Relaxed surfaces of Ti5N8Ge2 (R-3m)

Miller indices refer to the conventional cell with roughly a = 3.0 Å, c = 59.2 Å. A slab's termination, or an adsorbate's site, needn't be the most stable one. Unless it was free, the lattice is the bulk crystal's, which may come from another functional.

A (0001) slab (2 Ge, 8 N and 5 Ti atoms), relaxed in r2SCAN:
15
Lattice="3.0217 0 0 -1.5109 2.6169 0 0 0 31.4889" pbc="T T F"
N 0 0 7.349
Ge 1.511 0.872 7.942
N 1.511 0.872 9.798
Ti 0 1.745 10.876
N 0 0 12.103
Ti 1.511 0.872 13.317
N 0 1.745 14.54
Ti 0 0 15.744
N 1.511 0.872 16.949
Ti 0 1.745 18.172
N 0 0 19.386
Ti 1.511 0.872 20.613
N 0 1.745 21.69
Ge 0 1.745 23.547
N 0 0 24.139
